Relaxed surfaces of Ba3AgAu (Pnma)

Miller indices refer to the conventional cell with roughly a = 13.2 Å, b = 4.8 Å, c = 13.0 Å. A slab's termination, or an adsorbate's site, needn't be the most stable one. Unless it was free, the lattice is the bulk crystal's, which may come from another functional.

A (100) slab with Ba4 beyond the crystal's formula (4 Ag, 4 Au and 16 Ba atoms), relaxed in r2SCAN:
24
Lattice="4.7927 0 0 0 12.9228 0 0 0 34.2697" pbc="T T F"
Ba 1.198 1.157 7.937
Ag 3.595 0.269 10.027
Ba 1.198 10.484 10.277
Ba 3.595 3.951 10.73
Ba 1.198 0.911 12.421
Ba 3.595 8.249 13.331
Au 1.198 10.46 13.656
Au 3.595 2.563 13.899
Ba 1.198 4.729 14.576
Ba 3.595 12.159 15.197
Ag 3.595 6.405 16.48
Ba 1.198 8.984 16.869
Ba 3.595 2.522 17.401
Ag 1.198 12.867 17.79
Ba 1.198 5.698 19.073
Ba 3.595 11.191 19.694
Au 1.198 9.025 20.37
Au 3.595 3.998 20.614
Ba 1.198 1.788 20.939
Ba 3.595 7.372 21.848
Ba 1.198 10.413 23.54
Ba 3.595 4.023 23.993
Ag 1.198 6.73 24.243
Ba 3.595 7.619 26.333

A (100) slab (4 Ag, 4 Au and 12 Ba atoms), relaxed in r2SCAN:
20
Lattice="4.7927 0 0 0 12.9228 0 0 0 28.401" pbc="T T F"
Ba 3.595 2.292 7.951
Ag 1.198 0.092 8.743
Ba 1.198 5.914 9.328
Ba 3.595 10.931 10.123
Au 3.595 4.149 10.749
Au 1.198 8.812 11.037
Ba 1.198 1.889 11.518
Ba 3.595 7.158 12.482
Ag 3.595 0.044 13.344
Ba 1.198 10.415 13.906
Ba 3.595 3.954 14.495
Ag 1.198 6.505 15.057
Ba 1.198 0.697 15.919
Ba 3.595 8.35 16.883
Au 3.595 2.351 17.364
Au 1.198 10.61 17.652
Ba 1.198 4.47 18.278
Ba 3.595 12.375 19.073
Ag 3.595 6.553 19.658
Ba 1.198 8.754 20.45

A (100) slab with Au2Ba4 beyond the crystal's formula (10 Ag, 12 Au and 34 Ba atoms), relaxed in r2SCAN:
56
Lattice="4.7927 0 0 0 25.8456 0 0 0 34.9694" pbc="T T F"
Ba 3.595 4.242 7.954
Ag 1.198 6.451 8.696
Ba 1.198 0.605 9.328
Ba 1.198 13.528 9.437
Ba 3.595 8.646 9.87
Ba 3.595 21.628 10.085
Au 3.595 2.387 10.754
Au 1.198 10.578 11.019
Au 1.198 23.58 11.033
Au 3.595 15.088 11.102
Ba 1.198 17.525 11.367
Ba 1.198 4.676 11.504
Ba 3.595 12.129 12.533
Ba 3.595 25.233 12.516
Ag 3.595 19.2 13.265
Ag 3.595 6.189 13.586
Ba 1.198 8.778 13.841
Ba 1.198 21.738 13.76
Ba 3.595 15.492 14.433
Ba 3.595 2.672 14.497
Ag 1.198 0.122 15.025
Ag 1.198 12.886 15.023
Ba 1.198 18.58 15.951
Ba 1.198 5.673 16.17
Ba 3.595 24.087 16.816
Ba 3.595 11.132 16.883
Au 1.198 21.793 17.251
Au 1.198 8.851 17.387
Au 3.595 16.995 17.583
Au 3.595 4.052 17.719
Ba 1.198 14.713 18.087
Ba 1.198 1.758 18.153
Ba 3.595 20.172 18.799
Ba 3.595 7.266 19.019
Ag 3.595 12.959 19.946
Ag 3.595 25.724 19.944
Ba 1.198 10.354 20.536
Ba 1.198 23.173 20.472
Ba 3.595 17.067 21.128
Ba 3.595 4.108 21.21
Ag 1.198 19.656 21.384
Ag 1.198 6.646 21.704
Ba 1.198 13.717 22.436
Ba 1.198 0.612 22.453
Ba 3.595 21.169 23.466
Ba 3.595 8.321 23.602
Au 3.595 2.266 23.936
Au 1.198 10.758 23.867
Au 3.595 15.268 23.951
Au 1.198 23.459 24.216
Ba 1.198 4.218 24.884
Ba 1.198 17.199 25.099
Ba 3.595 12.317 25.532
Ba 3.595 25.24 25.641
Ag 3.595 19.395 26.273
Ba 1.198 21.603 27.015

A (100) slab with Au2Ba4 beyond the crystal's formula (4 Ag, 6 Au and 16 Ba atoms), relaxed in r2SCAN:
26
Lattice="4.7927 0 0 0 12.9228 0 0 0 31.818" pbc="T T F"
Ba 1.198 5.827 7.863
Ba 3.595 10.608 8.424
Au 3.595 4.247 9.535
Au 1.198 8.738 9.458
Ba 1.198 1.825 9.808
Ba 3.595 7.177 10.992
Ag 3.595 0.246 11.778
Ba 1.198 10.625 12.183
Ba 3.595 3.83 12.89
Ag 1.198 6.419 13.48
Ba 1.198 0.793 14.467
Ba 3.595 8.254 15.282
Au 1.198 10.543 15.734
Au 3.595 2.38 16.084
Ba 1.198 4.669 16.536
Ba 3.595 12.13 17.351
Ag 3.595 6.504 18.338
Ba 1.198 9.093 18.928
Ba 3.595 2.298 19.635
Ag 1.198 12.677 20.04
Ba 1.198 5.746 20.826
Ba 3.595 11.098 22.01
Au 1.198 8.676 22.283
Au 3.595 4.185 22.36
Ba 1.198 2.314 23.394
Ba 3.595 7.096 23.955

A (100) slab with Au4Ba10 beyond the crystal's formula (8 Ag, 12 Au and 34 Ba atoms), relaxed in r2SCAN:
54
Lattice="4.7927 0 0 0 25.8456 0 0 0 34.9694" pbc="T T F"
Ba 3.595 4.212 7.975
Ba 1.198 0.6 9.3
Ba 1.198 13.481 9.434
Ba 3.595 8.568 10.089
Ba 3.595 21.598 10.105
Au 3.595 2.385 10.719
Au 1.198 10.538 11.045
Au 1.198 23.576 11.019
Au 3.595 15.061 11.087
Ba 1.198 17.501 11.352
Ba 1.198 4.603 11.567
Ba 3.595 12.12 12.539
Ba 3.595 25.235 12.497
Ag 3.595 19.221 13.228
Ag 3.595 6.272 13.487
Ba 1.198 21.758 13.766
Ba 1.198 8.815 13.901
Ba 3.595 15.471 14.421
Ba 3.595 2.64 14.529
Ag 1.198 0.095 15.021
Ag 1.198 12.874 15.032
Ba 1.198 18.585 15.921
Ba 1.198 5.677 16.163
Ba 3.595 24.087 16.821
Ba 3.595 11.132 16.909
Au 1.198 21.789 17.265
Au 1.198 8.851 17.424
Au 3.595 16.995 17.545
Au 3.595 4.056 17.704
Ba 1.198 1.759 18.148
Ba 1.198 14.714 18.06
Ba 3.595 20.169 18.807
Ba 3.595 7.261 19.048
Ag 3.595 12.972 19.937
Ag 3.595 25.75 19.949
Ba 1.198 23.206 20.44
Ba 1.198 10.375 20.549
Ba 3.595 17.03 21.068
Ba 3.595 4.088 21.204
Ag 1.198 19.573 21.482
Ag 1.198 6.624 21.741
Ba 1.198 13.726 22.43
Ba 1.198 0.611 22.472
Ba 3.595 21.243 23.403
Ba 3.595 8.345 23.618
Au 1.198 10.784 23.883
Au 3.595 15.308 23.924
Au 3.595 2.27 23.951
Au 1.198 23.461 24.25
Ba 1.198 4.247 24.865
Ba 1.198 17.278 24.881
Ba 3.595 12.364 25.535
Ba 3.595 25.245 25.67
Ba 1.198 21.634 26.995

A (100) slab with Au2Ba8 beyond the crystal's formula (10 Ag, 12 Au and 38 Ba atoms), relaxed in r2SCAN:
60
Lattice="4.7927 0 0 0 25.8456 0 0 0 39.1925" pbc="T T F"
Ba 3.595 7.199 7.603
Ba 1.198 10.302 9.531
Ba 3.595 4.028 10.045
Ag 1.198 6.691 9.989
Ba 1.198 0.426 11.474
Ba 1.198 14.137 11.475
Ba 3.595 8.136 12.25
Ba 3.595 21.514 12.328
Au 1.198 10.523 12.763
Au 3.595 2.24 12.87
Au 1.198 23.48 13.229
Au 3.595 15.323 13.298
Ba 1.198 4.497 13.62
Ba 1.198 17.677 13.746
Ba 3.595 12.17 14.277
Ba 3.595 25.155 14.669
Ag 3.595 6.306 15.492
Ag 3.595 19.282 15.592
Ba 1.198 8.981 15.885
Ba 1.198 21.777 16.046
Ba 3.595 2.588 16.586
Ba 3.595 15.36 16.649
Ag 1.198 12.758 16.952
Ag 1.198 0.014 17.152
Ba 1.198 5.729 18.086
Ba 1.198 18.546 18.21
Ba 3.595 11.179 18.894
Ba 3.595 24.055 19.027
Au 1.198 8.915 19.403
Au 1.198 21.751 19.529
Au 3.595 4.095 19.663
Au 3.595 16.931 19.789
Ba 1.198 1.79 20.166
Ba 1.198 14.666 20.298
Ba 3.595 7.3 20.983
Ba 3.595 20.116 21.107
Ag 3.595 25.832 22.04
Ag 3.595 13.087 22.24
Ba 1.198 10.486 22.543
Ba 1.198 23.258 22.606
Ba 3.595 4.069 23.146
Ba 3.595 16.865 23.308
Ag 1.198 6.563 23.601
Ag 1.198 19.54 23.7
Ba 1.198 0.691 24.523
Ba 1.198 13.676 24.916
Ba 3.595 8.169 25.446
Ba 3.595 21.349 25.572
Au 1.198 10.523 25.894
Au 3.595 2.366 25.963
Au 1.198 23.605 26.323
Au 3.595 15.322 26.429
Ba 1.198 4.332 26.864
Ba 1.198 17.71 26.943
Ba 3.595 11.708 27.717
Ba 3.595 25.42 27.718
Ba 1.198 21.818 29.148
Ag 3.595 19.154 29.203
Ba 3.595 15.543 29.661
Ba 1.198 18.647 31.59

A (100) slab with Ag2Ba10 beyond the crystal's formula (12 Ag, 10 Au and 40 Ba atoms), relaxed in r2SCAN:
62
Lattice="9.5854 0 0 0 12.9228 0 0 0 36.7409" pbc="T T F"
Ba 3.677 11.282 7.932
Ba 8.304 11.284 7.933
Au 5.991 9.104 8.523
Ba 1.199 1.893 9.304
Ba 5.989 1.972 9.349
Ba 3.708 6.99 9.519
Ba 8.275 6.991 9.517
Ag 3.586 0.131 10.955
Ag 8.396 0.132 10.955
Ba 1.199 10.307 11.467
Ba 5.991 10.352 11.473
Ag 1.199 6.697 12.115
Ag 5.99 6.645 12.244
Ba 3.577 4.12 12.337
Ba 8.405 4.118 12.331
Ba 1.198 0.786 13.538
Ba 5.991 0.795 13.574
Ba 3.589 8.162 14.371
Ba 8.394 8.161 14.364
Au 5.992 10.444 14.921
Au 1.198 10.454 14.88
Au 3.59 2.395 15.225
Au 8.392 2.397 15.222
Ba 5.993 4.675 15.828
Ba 1.197 4.65 15.863
Ba 3.588 12.083 16.459
Ba 8.395 12.084 16.455
Ag 3.592 6.328 17.686
Ag 8.39 6.319 17.689
Ba 1.192 8.896 18.025
Ba 5.998 8.888 18.026
Ba 3.601 2.434 18.716
Ba 8.38 2.426 18.715
Ag 1.201 12.79 19.055
Ag 5.988 12.78 19.052
Ba 1.205 5.622 20.281
Ba 5.983 5.622 20.286
Ba 3.596 11.112 20.878
Ba 8.386 11.136 20.913
Au 1.203 8.856 21.516
Au 5.986 8.858 21.519
Au 8.386 3.983 21.82
Au 3.594 3.992 21.861
Ba 1.203 1.7 22.37
Ba 5.984 1.7 22.377
Ba 3.595 7.247 23.203
Ba 8.387 7.256 23.166
Ba 1.216 10.581 24.404
Ba 5.973 10.58 24.409
Ag 8.388 0.184 24.497
Ag 3.594 0.235 24.626
Ba 3.594 3.846 25.274
Ba 8.387 3.891 25.267
Ag 1.207 6.592 25.785
Ag 5.982 6.593 25.786
Ba 1.085 0.529 27.221
Ba 6.103 0.53 27.223
Ba 3.594 8.355 27.437
Ba 8.389 8.433 27.392
Au 8.387 2.643 28.218
Ba 1.115 4.821 28.809
Ba 6.074 4.822 28.808

A (100) slab with Ag2Ba8 beyond the crystal's formula (6 Ag, 4 Au and 20 Ba atoms), relaxed in r2SCAN:
30
Lattice="4.7927 0 0 0 12.9228 0 0 0 36.7409" pbc="T T F"
Ba 3.595 11.381 7.982
Ba 1.198 2.003 9.339
Ba 3.595 6.987 9.554
Ag 3.595 0.167 10.943
Ba 1.198 10.302 11.462
Ag 1.198 6.704 12.1
Ba 3.595 4.15 12.342
Ba 1.198 0.784 13.525
Ba 3.595 8.153 14.344
Au 1.198 10.442 14.873
Au 3.595 2.377 15.215
Ba 1.198 4.624 15.879
Ba 3.595 12.07 16.436
Ag 3.595 6.298 17.698
Ba 1.198 8.871 18.005
Ba 3.595 2.41 18.736
Ag 1.198 12.759 19.043
Ba 1.198 5.609 20.305
Ba 3.595 11.086 20.862
Au 1.198 8.838 21.526
Au 3.595 3.98 21.868
Ba 1.198 1.691 22.396
Ba 3.595 7.246 23.216
Ba 1.198 10.612 24.399
Ag 3.595 0.242 24.641
Ba 3.595 3.841 25.279
Ag 1.198 6.628 25.798
Ba 1.198 0.525 27.187
Ba 3.595 8.464 27.402
Ba 1.198 4.92 28.759

A (100) slab with Au4Ba6 beyond the crystal's formula (2 Ag, 6 Au and 12 Ba atoms), relaxed in r2SCAN:
20
Lattice="4.7927 0 0 0 12.9228 0 0 0 28.401" pbc="T T F"
Ba 3.595 4.319 8.039
Au 1.198 6.33 8.933
Ba 1.198 0.579 9.307
Ba 3.595 8.388 10.09
Au 3.595 2.309 10.764
Au 1.198 10.565 10.995
Ba 1.198 4.556 11.577
Ba 3.595 12.211 12.448
Ag 3.595 6.396 13.383
Ba 1.198 8.951 13.868
Ba 3.595 2.489 14.533
Ag 1.198 12.858 15.018
Ba 1.198 5.749 15.953
Ba 3.595 11.017 16.824
Au 3.595 4.103 17.406
Au 1.198 8.77 17.637
Ba 1.198 1.927 18.311
Ba 3.595 7.04 19.094
Au 3.595 12.792 19.468
Ba 1.198 10.78 20.362

A (100) slab with Au4Ba14 beyond the crystal's formula (8 Ag, 12 Au and 38 Ba atoms), relaxed in r2SCAN:
58
Lattice="4.7927 0 0 0 25.8456 0 0 0 36.0411" pbc="T T F"
Ba 1.198 9.074 8.276
Ba 3.595 17.012 8.394
Ba 3.595 4.646 8.454
Ba 1.198 0.689 9.478
Ba 1.198 13.502 9.893
Ba 3.595 21.557 10.54
Au 3.595 2.418 10.908
Au 3.595 15.281 11.226
Au 1.198 23.669 11.336
Au 1.198 10.227 11.353
Ba 3.595 7.957 11.469
Ba 1.198 17.565 11.958
Ba 1.198 4.291 12.214
Ba 3.595 11.972 12.845
Ba 3.595 25.395 12.771
Ag 3.595 19.454 13.675
Ba 1.198 21.996 14.22
Ag 3.595 6.132 14.337
Ba 1.198 8.945 14.759
Ba 3.595 15.297 14.816
Ba 3.595 2.56 15.295
Ag 1.198 12.701 15.429
Ag 1.198 0.057 15.45
Ba 1.198 18.608 16.29
Ba 1.198 5.66 16.844
Ba 3.595 24.139 17.25
Ba 3.595 11.153 17.549
Au 1.198 21.84 17.673
Au 3.595 16.954 17.844
Au 1.198 8.891 18.197
Au 3.595 4.006 18.368
Ba 1.198 14.692 18.492
Ba 1.198 1.707 18.791
Ba 3.595 20.186 19.197
Ba 3.595 7.238 19.751
Ag 3.595 13.145 20.612
Ag 3.595 25.788 20.591
Ba 1.198 23.286 20.747
Ba 1.198 10.549 21.225
Ba 3.595 16.9 21.282
Ag 1.198 19.714 21.705
Ba 3.595 3.849 21.821
Ag 1.198 6.391 22.366
Ba 1.198 13.874 23.196
Ba 1.198 0.45 23.27
Ba 3.595 21.555 23.828
Ba 3.595 8.281 24.083
Ba 1.198 17.889 24.572
Au 3.595 2.177 24.705
Au 3.595 15.618 24.688
Au 1.198 10.564 24.815
Au 1.198 23.428 25.133
Ba 1.198 4.289 25.501
Ba 3.595 12.344 26.148
Ba 3.595 25.156 26.563
Ba 1.198 8.834 27.648
Ba 1.198 21.2 27.587
Ba 3.595 16.772 27.765

A (100) slab with Ba12 beyond the crystal's formula (8 Ag, 8 Au and 36 Ba atoms), relaxed in r2SCAN:
52
Lattice="4.7927 0 0 0 25.8456 0 0 0 36.7409" pbc="T T F"
Ba 1.198 16.258 8.769
Ba 3.595 12.547 9.421
Ba 3.595 20.042 9.463
Ba 3.595 7.408 9.56
Ba 1.198 23.08 11.555
Ba 1.198 9.917 11.832
Ag 1.198 19.582 11.843
Ba 3.595 4.102 12.015
Ag 1.198 6.578 12.044
Ba 3.595 17.077 12.228
Ba 1.198 13.639 13.444
Ba 1.198 0.732 13.821
Ba 3.595 20.912 14.322
Ba 3.595 8.026 14.501
Au 1.198 23.195 14.866
Au 3.595 2.458 15.01
Au 1.198 10.339 15.032
Au 3.595 15.191 15.08
Ba 1.198 4.61 15.707
Ba 1.198 17.312 15.921
Ba 3.595 12.075 16.449
Ba 3.595 24.769 16.47
Ag 3.595 6.251 17.676
Ag 3.595 19.003 17.782
Ba 1.198 8.856 18.095
Ba 1.198 21.573 18.068
Ba 3.595 2.322 18.483
Ba 3.595 15.203 18.85
Ag 1.198 25.547 18.939
Ag 1.198 12.65 19.107
Ba 1.198 5.566 20.252
Ba 1.198 18.364 20.354
Ba 3.595 23.843 20.888
Ba 3.595 10.974 20.961
Au 3.595 3.783 21.573
Au 1.198 8.769 21.665
Au 1.198 21.738 21.674
Au 3.595 16.79 22
Ba 1.198 1.47 22.106
Ba 1.198 14.498 22.545
Ba 3.595 20.119 23.028
Ba 3.595 7.175 23.222
Ag 3.595 0.118 24.629
Ba 1.198 10.564 24.592
Ba 1.198 23.522 24.645
Ba 3.595 3.433 24.771
Ag 3.595 13.096 24.949
Ba 3.595 16.632 25.318
Ba 1.198 0.961 27.106
Ba 1.198 6.079 27.222
Ba 1.198 13.548 27.344
Ba 3.595 9.764 28.057
